Relaxed structures from a DFT study of Rh(CH2CHCH2) adsorbed on Rh(211)

They can include metastable forms and reference structures, such as a clean host or a free molecule. Learned potentials proposed many of the starting structures, and made any amorphous part.

A slab (C3H5Rh73), relaxed in rev-vdW-DF2 with the first 36 atoms held:
81
Lattice="10.4379 0 0 -2.0876 10.227 0 0 0 25" pbc="T T F"
Rh 9.394 0.852 6
Rh 7.307 2.557 6
Rh 5.219 4.261 6
Rh 3.131 5.966 6
Rh 1.044 7.67 6
Rh -1.044 9.375 6
Rh 3.479 0 6.778
Rh 1.392 1.704 6.778
Rh -0.696 3.409 6.778
Rh 7.654 5.114 6.778
Rh 5.567 6.818 6.778
Rh 3.479 8.523 6.778
Rh 5.915 0.852 7.556
Rh 3.827 2.557 7.556
Rh 1.74 4.261 7.556
Rh -0.348 5.966 7.556
Rh 8.002 7.67 7.556
Rh 5.915 9.375 7.556
Rh 0 0 8.334
Rh 8.35 1.704 8.334
Rh 6.263 3.409 8.334
Rh 4.175 5.114 8.334
Rh 2.088 6.818 8.334
Rh 0 8.523 8.334
Rh 2.436 0.852 9.112
Rh 0.348 2.557 9.112
Rh 8.698 4.261 9.112
Rh 6.611 5.966 9.112
Rh 4.523 7.67 9.112
Rh 2.436 9.375 9.112
Rh 6.959 0 9.89
Rh 4.871 1.704 9.89
Rh 2.783 3.409 9.89
Rh 0.696 5.114 9.89
Rh -1.392 6.818 9.89
Rh 6.959 8.523 9.89
Rh 7.287 2.548 10.632
Rh 9.378 0.841 10.653
Rh 5.206 4.25 10.657
Rh 3.127 5.957 10.653
Rh 1.038 7.652 10.654
Rh -1.056 9.359 10.664
Rh 1.374 1.681 11.401
Rh 9.727 3.382 11.408
Rh 7.637 5.088 11.405
Rh 5.551 6.797 11.4
Rh 3.468 8.499 11.405
Rh 1.38 10.202 11.402
Rh 5.929 0.841 12.182
Rh 3.83 2.555 12.178
Rh 1.743 4.258 12.177
Rh -0.353 5.965 12.196
Rh 7.994 7.668 12.191
Rh 5.917 9.372 12.176
Rh 8.346 1.724 13.043
Rh 6.268 3.389 13.025
Rh 4.181 5.111 13.045
Rh 2.097 6.816 13.046
Rh 0.005 8.521 13.022
Rh -2.063 10.216 13.013
Rh 2.459 0.839 13.704
Rh 8.69 4.25 13.709
Rh 6.602 5.94 13.692
Rh 4.531 7.66 13.706
Rh 2.433 9.359 13.701
Rh 0.35 2.541 13.753
Rh 4.851 1.654 14.417
Rh 2.762 3.359 14.415
Rh 0.668 5.058 14.415
Rh 9.041 6.769 14.426
Rh 4.853 10.204 14.438
Rh 6.954 8.441 14.504
Rh 9.393 0.728 15.182
H 8.778 7.877 16.434
C 7.722 8.237 16.448
H 1.237 0.119 16.494
C 0.236 0.385 16.851
H 7.06 7.509 16.933
C 7.581 9.617 16.924
H 0.192 1.253 17.515
H 6.698 9.816 17.541

A slab (C3H5Rh73), relaxed in rev-vdW-DF2 with the first 36 atoms held:
81
Lattice="10.4379 0 0 -2.0876 10.227 0 0 0 25" pbc="T T F"
Rh 9.394 0.852 6
Rh 7.307 2.557 6
Rh 5.219 4.261 6
Rh 3.131 5.966 6
Rh 1.044 7.67 6
Rh -1.044 9.375 6
Rh 3.479 0 6.778
Rh 1.392 1.704 6.778
Rh -0.696 3.409 6.778
Rh 7.654 5.114 6.778
Rh 5.567 6.818 6.778
Rh 3.479 8.523 6.778
Rh 5.915 0.852 7.556
Rh 3.827 2.557 7.556
Rh 1.74 4.261 7.556
Rh -0.348 5.966 7.556
Rh 8.002 7.67 7.556
Rh 5.915 9.375 7.556
Rh 0 0 8.334
Rh 8.35 1.704 8.334
Rh 6.263 3.409 8.334
Rh 4.175 5.114 8.334
Rh 2.088 6.818 8.334
Rh 0 8.523 8.334
Rh 2.436 0.852 9.112
Rh 0.348 2.557 9.112
Rh 8.698 4.261 9.112
Rh 6.611 5.966 9.112
Rh 4.523 7.67 9.112
Rh 2.436 9.375 9.112
Rh 6.959 0 9.89
Rh 4.871 1.704 9.89
Rh 2.783 3.409 9.89
Rh 0.696 5.114 9.89
Rh -1.392 6.818 9.89
Rh 6.959 8.523 9.89
Rh 9.385 0.836 10.647
Rh 7.298 2.537 10.648
Rh 5.208 4.243 10.66
Rh 3.115 5.954 10.653
Rh 1.036 7.662 10.652
Rh -1.052 9.36 10.657
Rh 1.376 1.682 11.411
Rh 9.726 3.386 11.405
Rh 7.639 5.091 11.402
Rh 5.546 6.799 11.405
Rh 3.459 8.508 11.403
Rh 1.374 10.207 11.401
Rh 5.889 0.858 12.199
Rh 3.83 2.555 12.196
Rh 1.747 4.259 12.199
Rh -0.351 5.957 12.18
Rh 8.005 7.669 12.176
Rh 5.91 9.378 12.175
Rh 8.377 1.701 13.026
Rh 6.25 3.437 13.002
Rh 4.171 5.11 13.012
Rh 2.09 6.822 13.041
Rh -0.002 8.521 13.044
Rh 8.341 10.224 13.03
Rh 2.433 0.833 13.692
Rh 0.344 2.549 13.72
Rh 6.596 5.977 13.709
Rh 4.515 7.671 13.7
Rh 2.427 9.354 13.705
Rh 8.685 4.249 13.752
Rh 0.648 5.085 14.414
Rh 9.001 6.777 14.415
Rh 6.925 8.482 14.417
Rh 4.878 10.194 14.425
Rh 4.84 1.661 14.524
Rh 2.746 3.387 14.455
Rh 7.257 2.495 15.15
H 4.191 4.759 16.241
C 3.462 3.945 16.343
C 5.369 2.235 16.53
C 3.972 2.614 16.524
H 6.067 3.107 16.713
H 3.28 1.87 16.93
H 2.564 4.211 16.912
H 5.611 1.357 17.137

A slab (C3H5Rh73), relaxed in rev-vdW-DF2 with the first 36 atoms held:
81
Lattice="10.4379 0 0 -2.0876 10.227 0 0 0 25" pbc="T T F"
Rh 9.394 0.852 6
Rh 7.307 2.557 6
Rh 5.219 4.261 6
Rh 3.131 5.966 6
Rh 1.044 7.67 6
Rh -1.044 9.375 6
Rh 3.479 0 6.778
Rh 1.392 1.704 6.778
Rh -0.696 3.409 6.778
Rh 7.654 5.114 6.778
Rh 5.567 6.818 6.778
Rh 3.479 8.523 6.778
Rh 5.915 0.852 7.556
Rh 3.827 2.557 7.556
Rh 1.74 4.261 7.556
Rh -0.348 5.966 7.556
Rh 8.002 7.67 7.556
Rh 5.915 9.375 7.556
Rh 0 0 8.334
Rh 8.35 1.704 8.334
Rh 6.263 3.409 8.334
Rh 4.175 5.114 8.334
Rh 2.088 6.818 8.334
Rh 0 8.523 8.334
Rh 2.436 0.852 9.112
Rh 0.348 2.557 9.112
Rh 8.698 4.261 9.112
Rh 6.611 5.966 9.112
Rh 4.523 7.67 9.112
Rh 2.436 9.375 9.112
Rh 6.959 0 9.89
Rh 4.871 1.704 9.89
Rh 2.783 3.409 9.89
Rh 0.696 5.114 9.89
Rh -1.392 6.818 9.89
Rh 6.959 8.523 9.89
Rh 3.126 5.944 10.632
Rh 1.031 7.649 10.649
Rh 9.38 0.841 10.655
Rh 7.301 2.546 10.654
Rh 5.213 4.242 10.655
Rh -1.054 9.36 10.663
Rh 1.371 1.688 11.408
Rh 9.723 3.395 11.404
Rh 7.638 5.095 11.399
Rh 5.551 6.793 11.404
Rh 3.463 8.5 11.398
Rh 1.374 10.206 11.401
Rh 5.911 0.843 12.182
Rh 3.83 2.553 12.18
Rh 1.731 4.271 12.183
Rh -0.372 5.981 12.212
Rh 8 7.67 12.188
Rh 5.925 9.365 12.196
Rh 8.357 1.708 13.047
Rh 6.267 3.404 13.044
Rh 4.17 5.103 13.027
Rh 2.131 6.8 12.988
Rh -0.01 8.545 13.011
Rh -2.085 10.224 13.023
Rh 2.426 0.863 13.714
Rh 0.346 2.567 13.703
Rh 8.694 4.247 13.702
Rh 6.594 5.941 13.682
Rh 4.514 7.654 13.703
Rh 2.424 9.355 13.742
Rh 4.836 1.661 14.417
Rh 2.753 3.373 14.419
Rh 0.707 5.119 14.436
Rh 6.905 8.512 14.445
Rh 4.832 10.178 14.411
Rh 8.989 6.773 14.55
Rh 0.968 7.655 15.172
C 7.899 7.451 16.361
H 7.803 8.546 16.527
H 7.009 6.868 16.614
C -1.274 6.873 16.721
C -0.058 7.629 16.97
H 9.153 5.83 17.055
H -0.195 8.709 17.146
H 0.655 7.16 17.666

A slab (C3H5Rh73), relaxed in rev-vdW-DF2 with the first 36 atoms held:
81
Lattice="10.4379 0 0 -2.0876 10.227 0 0 0 25" pbc="T T F"
Rh 9.394 0.852 6
Rh 7.307 2.557 6
Rh 5.219 4.261 6
Rh 3.131 5.966 6
Rh 1.044 7.67 6
Rh -1.044 9.375 6
Rh 3.479 0 6.778
Rh 1.392 1.704 6.778
Rh -0.696 3.409 6.778
Rh 7.654 5.114 6.778
Rh 5.567 6.818 6.778
Rh 3.479 8.523 6.778
Rh 5.915 0.852 7.556
Rh 3.827 2.557 7.556
Rh 1.74 4.261 7.556
Rh -0.348 5.966 7.556
Rh 8.002 7.67 7.556
Rh 5.915 9.375 7.556
Rh 0 0 8.334
Rh 8.35 1.704 8.334
Rh 6.263 3.409 8.334
Rh 4.175 5.114 8.334
Rh 2.088 6.818 8.334
Rh 0 8.523 8.334
Rh 2.436 0.852 9.112
Rh 0.348 2.557 9.112
Rh 8.698 4.261 9.112
Rh 6.611 5.966 9.112
Rh 4.523 7.67 9.112
Rh 2.436 9.375 9.112
Rh 6.959 0 9.89
Rh 4.871 1.704 9.89
Rh 2.783 3.409 9.89
Rh 0.696 5.114 9.89
Rh -1.392 6.818 9.89
Rh 6.959 8.523 9.89
Rh 3.131 5.944 10.63
Rh 1.033 7.654 10.646
Rh 9.38 0.841 10.659
Rh 7.299 2.546 10.654
Rh 5.214 4.243 10.658
Rh -1.054 9.357 10.666
Rh 1.367 1.685 11.411
Rh 9.722 3.394 11.406
Rh 7.639 5.092 11.4
Rh 5.551 6.798 11.406
Rh 3.463 8.499 11.402
Rh 1.372 10.204 11.405
Rh 5.907 0.842 12.184
Rh 3.825 2.554 12.181
Rh 1.734 4.268 12.182
Rh -0.356 5.971 12.183
Rh 8.005 7.667 12.19
Rh 5.917 9.384 12.186
Rh 8.354 1.71 13.047
Rh 6.266 3.409 13.046
Rh 4.168 5.106 13.026
Rh 2.128 6.799 12.974
Rh -0.009 8.538 13.027
Rh 8.339 10.215 13.031
Rh 2.42 0.865 13.712
Rh 0.341 2.57 13.706
Rh 8.696 4.263 13.706
Rh 6.597 5.944 13.691
Rh 4.515 7.664 13.714
Rh 2.418 9.35 13.744
Rh 4.831 1.665 14.415
Rh 2.747 3.373 14.422
Rh 0.7 5.13 14.435
Rh 4.82 10.194 14.415
Rh 8.977 6.792 14.524
Rh 6.91 8.448 14.462
Rh 0.943 7.638 15.186
C 7.752 8.564 16.383
H 8.113 9.598 16.48
C 8.765 7.531 16.571
C -0.279 7.848 16.848
H 6.804 8.382 16.917
H 8.4 6.567 16.957
H -0.073 8.915 17.049
H 0.222 7.166 17.554

A slab (C3H5Rh73), relaxed in rev-vdW-DF2 with the first 36 atoms held:
81
Lattice="10.4379 0 0 -2.0876 10.227 0 0 0 25" pbc="T T F"
Rh 9.394 0.852 6
Rh 7.307 2.557 6
Rh 5.219 4.261 6
Rh 3.131 5.966 6
Rh 1.044 7.67 6
Rh -1.044 9.375 6
Rh 3.479 0 6.778
Rh 1.392 1.704 6.778
Rh -0.696 3.409 6.778
Rh 7.654 5.114 6.778
Rh 5.567 6.818 6.778
Rh 3.479 8.523 6.778
Rh 5.915 0.852 7.556
Rh 3.827 2.557 7.556
Rh 1.74 4.261 7.556
Rh -0.348 5.966 7.556
Rh 8.002 7.67 7.556
Rh 5.915 9.375 7.556
Rh 0 0 8.334
Rh 8.35 1.704 8.334
Rh 6.263 3.409 8.334
Rh 4.175 5.114 8.334
Rh 2.088 6.818 8.334
Rh 0 8.523 8.334
Rh 2.436 0.852 9.112
Rh 0.348 2.557 9.112
Rh 8.698 4.261 9.112
Rh 6.611 5.966 9.112
Rh 4.523 7.67 9.112
Rh 2.436 9.375 9.112
Rh 6.959 0 9.89
Rh 4.871 1.704 9.89
Rh 2.783 3.409 9.89
Rh 0.696 5.114 9.89
Rh -1.392 6.818 9.89
Rh 6.959 8.523 9.89
Rh 1.026 7.659 10.636
Rh 9.387 0.845 10.654
Rh 7.298 2.541 10.654
Rh 5.207 4.244 10.664
Rh 3.117 5.948 10.652
Rh -1.059 9.366 10.656
Rh 1.378 1.687 11.398
Rh 9.73 3.385 11.405
Rh 7.64 5.088 11.406
Rh 5.555 6.8 11.395
Rh 3.461 8.499 11.398
Rh 1.371 10.207 11.406
Rh 5.913 0.852 12.18
Rh 3.813 2.562 12.202
Rh 1.75 4.247 12.196
Rh -0.341 5.96 12.178
Rh 7.998 7.67 12.179
Rh 5.91 9.363 12.18
Rh 10.436 0.003 13.045
Rh 8.349 1.706 13.042
Rh 6.252 3.406 13.03
Rh 4.202 5.107 13.005
Rh 2.063 6.855 12.996
Rh -0.01 8.514 13.025
Rh 2.429 0.834 13.688
Rh 0.333 2.55 13.694
Rh 8.705 4.257 13.703
Rh 6.618 5.954 13.712
Rh 4.508 7.65 13.743
Rh 2.428 9.364 13.706
Rh 4.859 1.637 14.411
Rh 0.686 5.122 14.43
Rh 9.017 6.778 14.416
Rh 6.925 8.474 14.418
Rh 4.838 10.18 14.412
Rh 2.769 3.333 14.58
Rh 3.094 5.887 15.161
C 2.199 2.685 16.556
H 2.406 1.62 16.68
H 1.167 2.982 16.769
C 3.243 3.624 16.759
H 4.268 3.244 16.85
C 3.043 5.03 17.055
H 2.065 5.299 17.481
H 3.888 5.533 17.547
